Relaxed crystal structures

SnGeP4 (Pbam), relaxed in r2SCAN:
{"group": "Pbam", "cell": {"a": 14.961, "b": 10.877, "c": 3.591}, "sites": [["Ge", "4g", 0.2182, 0.7233, 0], ["Sn", "4h", 0.3477, 0.9357, 0.5], ["P", "4h", 0.1883, 0.8554, 0.5], ["P", "4g", 0.3975, 0.0779, 0], ["P", "4g", 0.3678, 0.6392, 0], ["P", "4h", 0.4352, 0.7336, 0.5]]}

SnGe7P16 (Pm), relaxed in r2SCAN:
{"group": "Pm", "cell": {"a": 14.991, "b": 3.525, "c": 10.486, "beta": 89.23}, "sites": [["Sn", "1b", 0.35, 0.5, 0.9197], ["Ge", "1b", 0.6541, 0.5, 0.083], ["Ge", "1b", 0.1493, 0.5, 0.4201], ["Ge", "1b", 0.8444, 0.5, 0.579], ["Ge", "1a", 0.225, 0, 0.6964], ["Ge", "1a", 0.7701, 0, 0.2975], ["Ge", "1a", 0.2732, 0, 0.2113], ["Ge", "1a", 0.7289, 0, 0.7979], ["P", "1b", 0.1927, 0.5, 0.8344], ["P", "1b", 0.8002, 0.5, 0.1586], ["P", "1b", 0.2976, 0.5, 0.3507], ["P", "1b", 0.6984, 0.5, 0.6604], ["P", "1a", 0.3954, 0, 0.0709], ["P", "1a", 0.6139, 0, 0.9521], ["P", "1a", 0.1075, 0, 0.5508], ["P", "1a", 0.885, 0, 0.447], ["P", "1a", 0.3772, 0, 0.612], ["P", "1a", 0.6175, 0, 0.3731], ["P", "1a", 0.1231, 0, 0.13], ["P", "1a", 0.8815, 0, 0.8673], ["P", "1b", 0.4418, 0.5, 0.7132], ["P", "1b", 0.5591, 0.5, 0.2646], ["P", "1b", 0.0607, 0.5, 0.2361], ["P", "1b", 0.9397, 0.5, 0.7564]]}

SnGe7P16 (P2/m), relaxed in r2SCAN:
{"group": "P2/m", "cell": {"a": 15.034, "b": 7.058, "c": 10.421, "beta": 88.91}, "sites": [["Sn", "2m", 0.231, 0, 0.6952], ["Ge", "2n", 0.2316, 0.5, 0.7041], ["Ge", "4o", 0.3481, 0.2519, 0.9191], ["Ge", "4o", 0.1497, 0.2524, 0.4165], ["Ge", "2m", 0.2694, 0, 0.2012], ["Ge", "2n", 0.2701, 0.5, 0.2001], ["P", "4o", 0.2013, 0.2605, 0.8501], ["P", "4o", 0.2968, 0.25, 0.3401], ["P", "2m", 0.3864, 0, 0.0499], ["P", "2n", 0.3892, 0.5, 0.0515], ["P", "2m", 0.104, 0, 0.5429], ["P", "2n", 0.114, 0.5, 0.5554], ["P", "2m", 0.396, 0, 0.6226], ["P", "2n", 0.3862, 0.5, 0.6281], ["P", "2m", 0.1182, 0, 0.128], ["P", "2n", 0.1185, 0.5, 0.1243], ["P", "4o", 0.4453, 0.2531, 0.7382], ["P", "4o", 0.0581, 0.2528, 0.2357]]}
